Relaxed structures from a DFT study of an adatom of Y on free-standing monolayer 2H-WS2

They can include metastable forms and reference structures, such as a clean host or a free molecule. Learned potentials proposed many of the starting structures, and made any amorphous part.

A slab (S72W36Y, charge +1, net moment 2 μB), relaxed in rev-vdW-DF2:
109
Lattice="19.0394 0 0 -9.5197 16.4886 0 0 0 19" pbc="T T F"
S 0 1.823 7.019
S 3.178 1.829 6.989
S 6.345 1.833 6.987
S 9.52 1.833 6.982
S 12.694 1.833 6.987
S 15.861 1.829 6.989
S -1.59 4.582 6.982
S 1.59 4.582 6.982
S 4.762 4.575 6.984
S 7.934 4.578 6.978
S 11.106 4.578 6.978
S 14.278 4.575 6.984
S -3.175 7.328 6.977
S 0 7.324 6.98
S 3.175 7.328 6.977
S 6.348 7.325 6.976
S 9.52 7.325 6.975
S 12.692 7.326 6.976
S -4.761 10.077 6.977
S -1.588 10.078 6.977
S 1.588 10.078 6.977
S 4.761 10.076 6.977
S 7.935 10.074 6.979
S 11.105 10.074 6.979
S -6.351 12.826 6.989
S -3.179 12.83 6.985
S 0 12.828 6.98
S 3.179 12.83 6.984
S 6.351 12.826 6.988
S 9.52 12.819 6.981
S -7.938 15.582 7.02
S -4.765 15.578 6.996
S -1.588 15.575 6.984
S 1.588 15.575 6.983
S 4.765 15.578 6.995
S 7.938 15.582 7.019
W 3.182 0.018 8.585
W 6.351 0.004 8.565
W 9.52 0.001 8.559
W 12.688 0.004 8.564
W 15.857 0.018 8.584
W 4.762 2.748 8.569
W 14.277 2.748 8.568
W 1.608 2.758 8.567
W 7.935 2.75 8.559
W 11.105 2.75 8.559
W 17.431 2.758 8.567
W 0 5.492 8.559
W 3.178 5.5 8.557
W 6.35 5.496 8.555
W 9.52 5.495 8.553
W 12.69 5.496 8.555
W 15.862 5.5 8.557
W -1.588 8.246 8.552
W 1.588 8.246 8.552
W 4.762 8.243 8.552
W 7.934 8.24 8.553
W 11.105 8.24 8.553
W 14.278 8.244 8.552
W -3.175 10.992 8.555
W 0 10.993 8.553
W 3.175 10.992 8.554
W 6.347 10.986 8.556
W 9.52 10.984 8.561
W 12.692 10.986 8.557
W -4.765 13.741 8.566
W -1.587 13.742 8.558
W 1.587 13.742 8.558
W 4.765 13.741 8.566
W 7.944 13.724 8.565
W 11.096 13.724 8.565
W -9.52 16.487 8.601
S 6.355 1.836 10.141
S 9.52 1.834 10.135
S 12.685 1.836 10.141
S -1.596 4.597 10.14
S 1.596 4.597 10.14
S 4.765 4.588 10.135
S 7.936 4.583 10.132
S 11.104 4.583 10.132
S 14.274 4.588 10.135
S -3.175 7.334 10.129
S 0 7.331 10.127
S 3.175 7.334 10.129
S 6.348 7.328 10.129
S 9.52 7.325 10.13
S 12.692 7.328 10.129
S -4.759 10.072 10.13
S -1.586 10.077 10.129
S 1.586 10.077 10.129
S 4.759 10.072 10.13
S 7.931 10.066 10.132
S 11.108 10.066 10.132
S -6.345 12.81 10.138
S -3.172 12.821 10.134
S 0 12.822 10.132
S 3.172 12.821 10.133
S 6.345 12.81 10.138
S -4.743 15.572 10.146
S -1.582 15.571 10.136
S 1.582 15.571 10.136
S 4.743 15.572 10.145
S 3.177 1.845 10.161
S 15.862 1.845 10.161
S 0 1.879 10.17
S 9.52 12.804 10.151
S -7.898 15.557 10.174
S 7.898 15.557 10.174
Y -0.002 0.07 12.025

A slab (S72W36Y, net moment 3 μB), relaxed in rev-vdW-DF2:
109
Lattice="19.0394 0 0 -9.5197 16.4886 0 0 0 19" pbc="T T F"
S 0 1.819 6.993
S 3.177 1.834 6.958
S 6.344 1.834 6.966
S 9.52 1.833 6.963
S 12.695 1.834 6.966
S 15.863 1.834 6.958
S -1.589 4.578 6.968
S 1.589 4.578 6.968
S 4.76 4.577 6.966
S 7.934 4.581 6.962
S 11.105 4.581 6.962
S 14.279 4.577 6.966
S -3.173 7.328 6.964
S 0 7.322 6.969
S 3.173 7.328 6.964
S 6.347 7.328 6.963
S 9.52 7.328 6.962
S 12.692 7.328 6.963
S -4.76 10.077 6.964
S -1.587 10.076 6.965
S 1.587 10.076 6.965
S 4.76 10.077 6.964
S 7.936 10.077 6.966
S 11.104 10.077 6.966
S -6.349 12.824 6.968
S -3.179 12.828 6.969
S 0 12.824 6.965
S 3.179 12.828 6.969
S 6.35 12.824 6.968
S 9.52 12.821 6.958
S -7.944 15.579 6.993
S -4.761 15.576 6.968
S -1.587 15.573 6.964
S 1.587 15.573 6.964
S 4.76 15.576 6.967
S 7.944 15.579 6.993
W 3.181 0.02 8.545
W 6.35 0.002 8.541
W 9.52 0.001 8.539
W 12.689 0.002 8.541
W 15.858 0.019 8.545
W 1.607 2.745 8.545
W 4.758 2.747 8.545
W 14.281 2.747 8.545
W 17.432 2.745 8.545
W 7.934 2.751 8.539
W 11.105 2.751 8.539
W 0 5.487 8.545
W 3.177 5.498 8.541
W 6.349 5.496 8.539
W 9.52 5.496 8.538
W 12.69 5.496 8.539
W 15.862 5.498 8.541
W -4.761 8.244 8.539
W -1.587 8.245 8.541
W 1.587 8.245 8.541
W 4.761 8.244 8.539
W 7.935 8.242 8.539
W 11.105 8.242 8.539
W -3.173 10.992 8.541
W 0 10.992 8.541
W 3.173 10.992 8.541
W 6.347 10.988 8.541
W 9.52 10.995 8.545
W 12.693 10.988 8.541
W -4.767 13.745 8.545
W -1.586 13.741 8.541
W 1.586 13.741 8.541
W 4.767 13.745 8.544
W 7.946 13.724 8.545
W 11.093 13.724 8.545
W 0 0 8.582
S 3.176 1.834 10.141
S 6.351 1.834 10.118
S 9.52 1.834 10.115
S 12.689 1.834 10.117
S 15.863 1.834 10.14
S -1.596 4.585 10.121
S 1.596 4.585 10.121
S 4.763 4.583 10.118
S 7.935 4.581 10.115
S 11.104 4.581 10.115
S 14.276 4.583 10.117
S -3.175 7.33 10.116
S 0 7.326 10.115
S 3.175 7.33 10.116
S 6.348 7.328 10.115
S 9.52 7.326 10.115
S 12.692 7.328 10.115
S -4.759 10.074 10.116
S -1.586 10.077 10.117
S 1.586 10.077 10.117
S 4.759 10.074 10.116
S 7.933 10.072 10.118
S 11.107 10.072 10.118
S -6.347 12.814 10.122
S -3.175 12.825 10.115
S 0 12.823 10.117
S 3.175 12.825 10.115
S 6.347 12.814 10.121
S 9.52 12.821 10.14
S -4.751 15.579 10.122
S -1.585 15.573 10.116
S 1.584 15.573 10.116
S 4.75 15.578 10.121
S 0 1.862 10.165
S -7.907 15.558 10.165
S 7.907 15.558 10.165
Y 0.002 -0.001 12.042

A slab (S72W36Y, charge -1), relaxed in rev-vdW-DF2:
109
Lattice="19.0394 0 0 -9.5197 16.4886 0 0 0 19" pbc="T T F"
S -0.005 1.821 7.199
S 3.17 1.825 7.173
S 6.349 1.825 7.173
S 9.525 1.822 7.198
S -1.598 4.582 7.198
S 1.582 4.578 7.163
S 4.759 4.576 7.157
S 7.937 4.578 7.163
S 11.117 4.582 7.197
S -3.18 7.314 7.193
S -0.007 7.33 7.173
S 3.17 7.33 7.157
S 6.349 7.33 7.157
S 9.527 7.33 7.172
S 12.699 7.314 7.193
S -4.76 10.072 7.188
S -1.59 10.079 7.182
S 1.582 10.082 7.174
S 4.76 10.081 7.164
S 7.938 10.082 7.173
S 11.11 10.079 7.182
S -6.352 12.828 7.188
S -3.168 12.828 7.188
S 0.011 12.838 7.195
S 3.167 12.834 7.199
S 6.353 12.834 7.199
S 9.509 12.838 7.195
S -7.951 15.575 7.194
S -4.76 15.569 7.182
S -1.569 15.575 7.194
S 12.685 1.836 7.268
S 15.873 1.835 7.268
S 14.28 4.505 7.27
S 1.653 15.609 7.272
S 4.76 15.567 7.272
S 7.867 15.609 7.272
W 4.76 2.749 8.739
W 3.177 5.498 8.732
W 6.342 5.498 8.732
W 1.587 8.244 8.739
W 4.759 8.239 8.732
W 7.932 8.244 8.739
W 0.007 0.008 8.789
W 9.512 0.008 8.788
W -1.537 2.779 8.793
W 1.595 2.753 8.752
W 7.925 2.753 8.751
W 11.056 2.779 8.792
W -3.162 5.501 8.788
W 0.008 5.501 8.752
W 9.511 5.502 8.751
W 12.681 5.501 8.787
W -4.76 8.243 8.769
W -1.59 8.246 8.758
W 11.109 8.246 8.757
W -6.345 10.994 8.76
W -3.174 10.993 8.76
W -0.003 10.994 8.758
W 3.173 10.982 8.753
W 6.346 10.982 8.752
W 9.522 10.994 8.758
W -7.935 13.742 8.77
W -4.76 13.74 8.76
W -1.585 13.742 8.77
W 1.589 13.728 8.79
W 4.76 13.682 8.793
W 7.93 13.728 8.79
W -6.347 16.486 8.758
W -3.173 16.486 8.758
W 12.775 0.05 8.862
W 15.784 0.049 8.861
W 14.279 2.652 8.859
S 3.185 1.838 10.323
S 6.335 1.838 10.322
S 1.605 4.591 10.323
S 4.76 4.584 10.308
S 7.915 4.591 10.322
S 0.01 7.336 10.323
S 3.176 7.326 10.308
S 6.343 7.326 10.308
S 9.509 7.336 10.322
S -4.76 10.079 10.337
S -1.587 10.076 10.335
S 1.585 10.063 10.323
S 4.76 10.054 10.323
S 7.934 10.063 10.323
S 11.107 10.076 10.335
S -6.344 12.824 10.338
S -3.175 12.824 10.338
S -4.76 15.573 10.334
S 0.051 1.839 10.358
S 9.468 1.839 10.357
S -1.555 4.624 10.358
S 11.074 4.624 10.357
S 14.279 4.57 10.365
S -3.17 7.342 10.35
S 12.689 7.342 10.35
S -0.011 12.815 10.352
S 3.153 12.775 10.359
S 6.366 12.775 10.359
S 9.53 12.814 10.352
S -7.92 15.57 10.351
S -1.6 15.57 10.351
S 1.595 15.578 10.368
S 7.925 15.577 10.368
S 12.487 1.953 10.563
S 16.072 1.953 10.563
S 4.76 15.334 10.568
Y 14.277 0.92 11.843
